Relaxed structures from a DFT study of interstitial Cu at the As core of the 90° Shockley partial in GaAs (F-43m)

They can include metastable forms and reference structures, such as a clean host or a free molecule. Learned potentials proposed many of the starting structures, and made any amorphous part.

The defect in the dipole's cell (As288CuGa288, charge -2, net moment 1 μB), relaxed in r2SCAN:
577
Lattice="19.6274 -19.6999 0.0151 21.968 19.6999 -0.0305 0 0 16.0337" pbc="T T T"
As 20.439 -16.825 0.025
Ga 22.727 -15.993 0.02
As 15.677 -13.535 0.018
As 22.625 -13.536 0.013
Ga 17.998 -12.713 0.018
As 10.983 -10.274 0.025
As 17.968 -10.252 0.012
Ga 20.288 -9.434 0.008
As 20.324 -6.976 0.007
Ga 29.5 -6.206 0.003
Ga 8.6 -6.122 0.018
Ga 15.7 -6.145 0.004
Ga 22.642 -6.149 0.001
As 8.511 -3.664 0.021
As 15.828 -3.688 -0.002
As 22.765 -3.691 0
Ga 3.829 -2.867 0.021
Ga 18.187 -2.871 0.004
As 18.524 -0.426 0.005
As 38.221 -0.441 -0.005
Ga 1.168 0.421 0.043
Ga 20.847 0.418 -0.004
As 35.446 2.824 0.003
As 21.129 2.869 -0.005
As 14.353 3.003 -0.01
Ga 30.603 3.612 0.023
Ga 23.461 3.704 -0.011
Ga 37.756 3.706 -0.002
Ga 16.633 3.755 -0.003
As 30.599 6.101 -0.002
As 16.706 6.188 -0.007
As 23.575 6.161 -0.008
Ga 32.946 6.927 0.006
Ga 18.999 6.993 -0.009
Ga 25.906 6.977 -0.009
As 19.024 9.437 -0.012
As 25.945 9.439 -0.009
Ga 14.437 10.192 -0.01
Ga 21.322 10.263 -0.012
Ga 28.272 10.262 -0.005
As 14.418 12.617 0.002
As 21.292 12.714 -0.016
As 28.25 12.726 -0.011
Ga 23.592 13.542 -0.012
As 23.496 15.996 -0.016
Ga 18.859 16.792 -0.022
Ga 31.849 -3.065 0.091
As 3.496 -0.414 0.093
Ga 7.92 0.399 0.06
Ga 13.877 0.622 0.274
As 32.367 -0.679 0.421
Ga 11.639 0.613 1.31
As 34.571 -0.641 1.624
Ga 12.178 -6.059 1.946
As 12.24 -3.575 1.855
Ga 35.087 -3.031 1.928
As 10.965 2.935 1.898
Ga 8.702 7.021 1.945
As 16.981 -16.809 2.033
Ga 19.288 -15.985 2.03
As 19.17 -13.532 2.022
As 26.046 -13.5 1.991
Ga 14.461 -12.764 2.024
Ga 21.476 -12.712 2.015
As 14.462 -10.276 2.014
As 21.44 -10.257 2.011
As 28.301 -10.249 1.986
Ga 30.607 -9.487 1.998
Ga 9.818 -9.404 2.029
Ga 16.795 -9.441 2.018
Ga 23.742 -9.424 2.007
As 30.594 -7.062 2.007
As 16.838 -6.971 2.022
As 23.772 -6.973 2.005
As 9.831 -6.908 2.018
Ga 32.904 -6.347 2.041
Ga 19.176 -6.154 2.013
Ga 26.079 -6.156 1.997
As 5.039 -3.672 2.032
As 19.306 -3.694 2.019
As 26.177 -3.703 1.997
Ga 21.647 -2.858 2.005
Ga 28.49 -2.908 2.003
Ga 14.68 -2.814 1.981
As 28.756 -0.452 1.961
As 21.971 -0.41 1.995
Ga 17.487 0.41 2.03
Ga 24.338 0.422 1.958
Ga 39.333 0.451 1.965
As 4.244 2.873 2.009
As 17.707 2.868 2
As 24.62 2.873 1.98
Ga 34.152 3.49 2.026
Ga 20.01 3.699 2.001
Ga 26.99 3.671 1.977
Ga 6.495 3.759 1.965
Ga 13.206 3.825 1.967
As 34.105 6.022 2.01
As 27.078 6.143 1.985
As 13.267 6.243 1.995
As 20.122 6.155 1.996
Ga 15.573 6.987 1.999
Ga 22.432 6.985 1.996
Ga 29.426 6.953 2.003
As 15.582 9.418 2.002
As 22.473 9.443 1.995
As 29.457 9.437 1.996
Ga 17.872 10.24 1.992
Ga 24.788 10.27 1.996
As 17.84 12.684 1.983
As 24.768 12.731 1.995
Ga 20.125 13.517 1.986
Ga 27.085 13.567 1.999
As 20.028 15.969 1.977
Ga 22.303 16.814 1.982
As 22.008 19.275 1.99
As 32.87 -3.948 2.091
Ga 7.357 -2.794 2.069
As 15.2 -0.403 2.059
Ga 4.68 0.427 2.08
As 31.683 2.764 2.071
As 7.058 -0.338 2.21
Ga 31.047 0.361 2.161
As 11.753 -0.364 3.635
Cu 34.051 -0.306 3.825
Ga 11.192 -2.754 3.915
Ga 9.857 3.809 3.927
As 9.847 6.24 3.94
As 20.445 -16.823 4.034
Ga 22.735 -15.992 4.03
As 15.678 -13.537 4.029
As 22.623 -13.539 4.02
Ga 18 -12.715 4.027
Ga 24.913 -12.709 4.01
As 10.978 -10.285 4.027
As 17.971 -10.259 4.019
As 24.872 -10.26 4.008
Ga 13.296 -9.405 4.01
Ga 20.29 -9.437 4.015
Ga 27.167 -9.448 3.996
As 20.329 -6.981 4.012
As 27.17 -7.011 4.004
As 13.32 -6.912 3.986
Ga 29.47 -6.244 4.012
Ga 15.674 -6.118 4.023
Ga 22.644 -6.145 4.008
Ga 8.678 -6.011 4.028
As 29.493 -3.817 4.018
As 15.771 -3.65 4.031
As 22.769 -3.692 4.005
As 36.239 -3.75 3.973
As 8.707 -3.502 4.035
Ga 3.797 -2.878 4.023
Ga 18.152 -2.855 4.016
Ga 25.09 -2.859 4.006
As 38.36 -0.459 3.996
As 3.469 -0.421 4.026
As 25.383 -0.41 3.996
Ga 1.153 0.422 4.013
Ga 14.049 0.395 4.046
Ga 20.846 0.417 4.018
Ga 27.716 0.422 3.998
As 14.279 2.87 3.954
As 21.142 2.869 3.998
As 28.111 2.861 4.007
As 7.576 3.001 3.994
Ga 16.574 3.684 3.997
Ga 23.476 3.701 3.992
Ga 37.76 3.713 4.014
As 16.679 6.138 4.002
As 30.572 6.117 4.024
As 23.59 6.163 3.994
Ga 32.929 6.912 4.008
Ga 12.137 7.028 3.996
Ga 18.978 6.964 3.999
Ga 25.922 6.986 3.992
As 19.01 9.416 3.996
As 12.132 9.453 3.997
As 25.968 9.456 3.994
Ga 14.446 10.204 4.015
Ga 21.309 10.249 3.998
Ga 28.3 10.297 3.999
As 14.429 12.625 4.034
As 21.277 12.703 3.996
As 28.31 12.782 3.996
Ga 16.693 13.503 3.983
Ga 23.577 13.531 3.995
As 23.47 15.985 3.992
Ga 18.879 16.766 3.991
Ga 31.773 -3.063 4.086
As 18.502 -0.41 4.072
As 35.455 2.805 4.054
Ga 30.512 3.64 4.062
As 31.838 -0.657 4.171
Ga 36.174 0.443 4.336
Ga 8.087 0.614 4.295
Ga 10.319 0.605 5.333
As 10.943 2.93 5.908
As 16.977 -16.834 6.046
Ga 19.28 -15.996 6.041
As 19.166 -13.539 6.032
As 26.046 -13.498 6.027
Ga 14.452 -12.765 6.03
Ga 21.473 -12.717 6.026
As 14.459 -10.279 6.011
As 21.436 -10.26 6.021
As 28.311 -10.249 5.996
Ga 16.793 -9.45 6.02
Ga 30.612 -9.46 6.012
Ga 9.816 -9.41 6.029
Ga 23.739 -9.425 6.01
As 16.84 -6.985 6.012
As 23.767 -6.973 6.014
As 30.609 -7.035 6.015
As 9.829 -6.914 6.029
Ga 32.91 -6.263 6.046
Ga 19.175 -6.164 6.013
Ga 26.074 -6.153 6.01
Ga 12.173 -6.062 6.009
As 5.012 -3.702 6.018
As 19.303 -3.707 6.007
As 26.17 -3.701 6.017
As 12.228 -3.573 6.006
Ga 21.639 -2.87 6.006
Ga 28.479 -2.886 6.024
Ga 35.161 -2.947 6.015
Ga 7.316 -2.815 6.017
As 21.95 -0.422 6.009
As 28.754 -0.438 6.033
Ga 24.264 0.434 5.991
Ga 39.382 0.417 6.044
As 4.239 2.878 6.023
As 17.687 2.861 6.007
As 24.596 2.88 6.005
Ga 34.119 3.524 6.044
Ga 13.232 3.721 5.968
Ga 20.005 3.684 6
Ga 26.954 3.701 6.01
Ga 6.5 3.762 6.023
As 34.091 6.042 6.014
As 20.12 6.144 6.001
As 13.257 6.17 5.984
As 27.064 6.164 6.007
Ga 8.71 7.014 5.96
Ga 15.556 6.966 6.006
Ga 22.433 6.973 5.999
Ga 29.412 6.967 6.026
As 15.576 9.405 6.019
As 22.47 9.431 5.999
As 29.451 9.446 6.012
Ga 17.867 10.238 5.997
Ga 24.785 10.255 5.999
As 17.836 12.685 5.992
As 24.757 12.713 5.996
Ga 20.123 13.519 6.004
Ga 27.072 13.544 5.995
As 20.029 15.971 6.007
Ga 22.309 16.816 6.003
As 22.077 19.282 6.023
As 32.91 -3.852 6.078
Ga 14.635 -2.786 6.057
As 34.75 -0.556 6.087
As 6.768 -0.403 6.096
Ga 4.492 0.415 6.063
Ga 17.31 0.416 6.071
As 31.67 2.755 6.062
As 14.919 -0.334 6.198
Ga 31.124 0.314 6.248
As 10.207 -0.389 7.637
Ga 10.819 -2.778 7.914
Ga 9.873 3.778 7.927
As 20.445 -16.827 8.047
Ga 22.73 -15.993 8.039
As 15.664 -13.55 8.034
As 22.627 -13.537 8.03
Ga 17.986 -12.721 8.034
Ga 24.906 -12.674 8.018
As 10.972 -10.28 8.036
As 17.96 -10.261 8.028
As 24.876 -10.233 8.015
Ga 13.302 -9.436 8.017
Ga 20.28 -9.44 8.024
Ga 27.179 -9.43 7.999
As 13.348 -6.958 7.992
As 20.313 -6.983 8.024
As 27.193 -6.989 8.008
Ga 15.695 -6.15 8.018
Ga 22.629 -6.154 8.018
Ga 29.496 -6.203 8.015
Ga 8.599 -6.122 8.034
As 29.552 -3.767 8.017
As 36.246 -3.797 8.027
As 8.51 -3.664 8.037
As 15.823 -3.693 8.012
As 22.739 -3.699 8.019
Ga 3.829 -2.87 8.039
Ga 18.181 -2.875 8.017
Ga 25.054 -2.864 8.01
As 18.516 -0.431 8.015
As 25.307 -0.412 8.014
As 38.241 -0.442 8.01
Ga 20.834 0.418 8.003
Ga 27.622 0.423 7.979
Ga 35.91 0.368 8.033
As 35.416 2.799 8.028
As 7.632 2.881 8.003
As 21.127 2.867 8.011
As 28.092 2.855 8.017
As 14.356 3.002 8.005
Ga 23.459 3.702 8.013
Ga 37.728 3.69 8.014
Ga 16.638 3.751 8.011
As 30.567 6.105 8.036
As 9.841 6.213 7.958
As 16.71 6.185 8.011
As 23.576 6.159 8.011
Ga 32.918 6.919 8.016
Ga 12.139 6.993 7.984
Ga 19.002 6.994 8.005
Ga 25.906 6.977 8.017
As 12.134 9.423 7.988
As 19.024 9.44 8.003
As 25.945 9.439 8.011
Ga 14.431 10.22 8.021
Ga 21.324 10.26 8.005
Ga 28.272 10.258 8.02
As 14.407 12.653 8.044
As 21.292 12.711 8.005
As 28.25 12.723 8.008
Ga 16.692 13.474 8.007
Ga 23.593 13.538 8.004
As 23.496 15.991 8.004
Ga 18.859 16.796 8.008
Ga 31.84 -2.968 8.091
As 3.505 -0.415 8.117
Ga 1.183 0.42 8.082
Ga 7.92 0.399 8.077
Ga 30.507 3.619 8.059
As 32.223 -0.58 8.257
Ga 13.882 0.62 8.287
Ga 11.642 0.613 9.323
As 12.24 -3.575 9.87
As 34.683 -0.511 9.922
As 10.967 2.934 9.913
As 16.975 -16.832 10.039
Ga 19.275 -15.993 10.043
As 19.165 -13.539 10.034
As 26.05 -13.499 10.006
Ga 14.453 -12.766 10.04
Ga 21.47 -12.717 10.03
As 14.458 -10.278 10.029
As 21.435 -10.262 10.025
As 28.311 -10.245 9.998
Ga 30.623 -9.486 10.005
Ga 9.814 -9.404 10.043
Ga 16.79 -9.444 10.035
Ga 23.737 -9.431 10.022
As 30.618 -7.062 10.004
As 16.831 -6.974 10.038
As 23.762 -6.981 10.019
As 9.829 -6.908 10.033
Ga 19.167 -6.159 10.03
Ga 26.069 -6.168 10.01
Ga 12.176 -6.059 9.961
As 19.288 -3.699 10.037
As 26.153 -3.716 10.007
Ga 21.623 -2.863 10.024
Ga 28.458 -2.912 10.002
Ga 35.131 -2.897 10.014
Ga 14.679 -2.815 9.997
As 28.691 -0.458 9.958
As 21.893 -0.411 10.036
Ga 17.488 0.407 10.047
Ga 24.221 0.435 10.018
Ga 39.319 0.414 10.015
As 4.247 2.873 10.027
As 17.708 2.863 10.016
As 24.596 2.877 10.023
Ga 34.131 3.525 10.033
Ga 20.01 3.696 10.019
Ga 26.969 3.687 10.034
Ga 6.498 3.76 9.982
Ga 13.209 3.824 9.982
As 34.089 6.043 10.015
As 13.268 6.243 10.01
As 20.124 6.152 10.011
As 27.067 6.153 10.026
Ga 29.422 6.944 10.049
Ga 8.707 7.024 9.959
Ga 15.574 6.987 10.014
Ga 22.433 6.985 10.016
As 15.584 9.42 10.017
As 22.474 9.442 10.013
As 29.456 9.432 10.026
Ga 17.876 10.238 10.013
Ga 24.788 10.271 10.015
As 17.844 12.679 10.011
As 24.769 12.731 10.013
Ga 20.125 13.523 10.008
Ga 27.086 13.567 10.018
As 20.029 15.972 10.005
Ga 22.304 16.812 10.004
As 22.007 19.27 10.016
Ga 32.898 -6.234 10.073
As 32.877 -3.804 10.125
As 5.04 -3.672 10.05
Ga 7.358 -2.794 10.086
As 15.2 -0.404 10.076
Ga 4.684 0.427 10.104
As 31.68 2.729 10.07
As 7.06 -0.338 10.23
Ga 31.032 0.301 10.194
As 11.754 -0.364 11.65
Ga 11.193 -2.754 11.932
Ga 35.867 0.376 11.86
Ga 9.859 3.809 11.943
As 20.439 -16.827 12.047
Ga 22.73 -15.995 12.046
As 15.678 -13.548 12.038
As 22.618 -13.544 12.035
Ga 17.995 -12.721 12.037
Ga 24.908 -12.718 12.025
As 10.977 -10.275 12.042
As 17.968 -10.262 12.033
As 24.865 -10.272 12.023
Ga 27.161 -9.469 12.008
Ga 13.299 -9.4 12.024
Ga 20.286 -9.442 12.03
As 20.322 -6.985 12.028
As 27.158 -7.038 12.012
As 13.319 -6.908 12.002
Ga 29.469 -6.317 12.004
Ga 22.636 -6.153 12.022
Ga 15.674 -6.116 12.04
Ga 8.679 -6.011 12.046
As 29.463 -3.908 11.984
As 36.252 -3.76 12.01
As 22.75 -3.7 12.02
Ga 3.799 -2.875 12.042
Ga 18.147 -2.855 12.04
Ga 25.065 -2.872 12.01
As 3.465 -0.42 12.047
As 25.323 -0.42 12.012
As 38.219 -0.431 12.005
Ga 1.144 0.418 12.037
Ga 27.641 0.384 11.955
As 28.133 2.82 12.034
As 35.435 2.824 12.017
As 14.278 2.87 11.971
As 21.132 2.871 12.026
As 7.577 3.001 12.011
Ga 16.574 3.679 12.013
Ga 23.463 3.71 12.024
Ga 37.745 3.691 12.006
As 16.68 6.132 12.014
As 9.848 6.24 11.956
As 23.585 6.17 12.02
Ga 32.933 6.927 12.019
Ga 12.138 7.027 12.012
Ga 18.979 6.957 12.015
Ga 25.916 6.998 12.022
As 19.015 9.407 12.011
As 12.132 9.452 12.012
As 25.967 9.465 12.018
Ga 14.441 10.212 12.021
Ga 21.31 10.25 12.015
Ga 28.301 10.302 12.021
As 14.425 12.639 12.032
As 21.281 12.704 12.012
As 28.311 12.785 12.016
Ga 16.695 13.498 12.01
Ga 23.58 13.533 12.013
As 23.474 15.986 12.011
Ga 18.874 16.813 12.005
As 15.767 -3.649 12.05
As 8.709 -3.502 12.052
Ga 31.692 -3.039 12.137
As 18.481 -0.41 12.105
Ga 14.049 0.395 12.064
Ga 20.816 0.422 12.064
Ga 30.573 3.57 12.082
As 30.59 6.073 12.061
Ga 8.089 0.615 12.313
As 31.182 -0.637 12.573
Ga 10.321 0.605 13.35
As 28.916 -0.608 13.781
As 34.869 -0.464 13.888
As 10.942 2.93 13.925
As 19.162 -13.541 14.046
As 26.045 -13.499 14.043
Ga 14.502 -12.714 14.039
Ga 21.468 -12.722 14.042
As 21.431 -10.265 14.036
As 28.309 -10.253 14.013
As 14.481 -10.243 14.026
Ga 30.612 -9.47 14.033
Ga 9.819 -9.41 14.048
Ga 16.811 -9.43 14.035
Ga 23.733 -9.437 14.025
As 16.85 -6.969 14.029
As 23.757 -6.988 14.027
As 30.606 -7.044 14.033
As 9.83 -6.914 14.048
Ga 32.911 -6.287 14.05
Ga 19.183 -6.155 14.032
Ga 26.065 -6.189 14.019
Ga 12.174 -6.061 14.027
As 5.013 -3.699 14.035
As 19.309 -3.701 14.028
As 26.136 -3.743 14.016
As 12.227 -3.572 14.025
Ga 28.443 -3.005 13.972
Ga 21.645 -2.866 14.028
Ga 35.097 -2.931 13.993
Ga 7.318 -2.814 14.034
As 21.959 -0.418 14.04
Ga 24.277 0.435 14.024
Ga 39.312 0.417 14.016
As 4.237 2.878 14.038
As 17.681 2.862 14.028
As 24.608 2.882 14.024
Ga 13.23 3.722 13.986
Ga 19.997 3.687 14.024
Ga 26.974 3.694 14.009
Ga 34.239 3.67 14.032
Ga 6.499 3.761 14.039
As 20.115 6.145 14.022
As 34.152 6.138 14.025
As 13.255 6.171 14.002
As 27.072 6.159 14.023
Ga 8.709 7.011 13.977
Ga 15.555 6.96 14.015
Ga 22.426 6.978 14.02
Ga 29.423 6.961 14.036
As 15.578 9.397 14.019
As 22.468 9.435 14.018
As 29.456 9.442 14.027
Ga 17.872 10.222 14.011
Ga 24.782 10.262 14.019
As 17.848 12.664 14
As 24.758 12.719 14.015
Ga 20.126 13.526 14.015
Ga 27.072 13.549 14.012
As 20.03 15.981 14.011
Ga 22.308 16.823 14.018
As 22.03 19.285 14.029
As 16.966 -16.829 14.052
Ga 19.272 -15.998 14.052
As 32.88 -3.863 14.079
Ga 14.634 -2.785 14.078
As 6.77 -0.402 14.112
Ga 4.494 0.416 14.079
Ga 17.3 0.418 14.101
As 31.911 2.798 14.095
As 14.912 -0.333 14.221
Ga 32.591 0.397 14.252
As 10.208 -0.389 15.655
Ga 10.819 -2.778 15.932
Ga 27.871 0.414 15.92
Ga 35.912 0.393 15.9
Ga 9.871 3.778 15.944
Ga 24.905 -12.675 16.035
As 24.875 -10.233 16.032
Ga 13.311 -9.427 16.036
Ga 27.179 -9.432 16.017
As 13.353 -6.951 16.011
As 27.194 -6.99 16.026
As 29.536 -3.761 16.02
As 36.245 -3.805 15.976
Ga 25.09 -2.861 16.023
As 25.478 -0.417 15.958
As 7.63 2.881 16.019
As 28.182 2.857 15.986
As 9.839 6.211 15.977
Ga 12.135 6.993 16.005
As 12.129 9.423 16.013
Ga 16.697 13.458 15.996
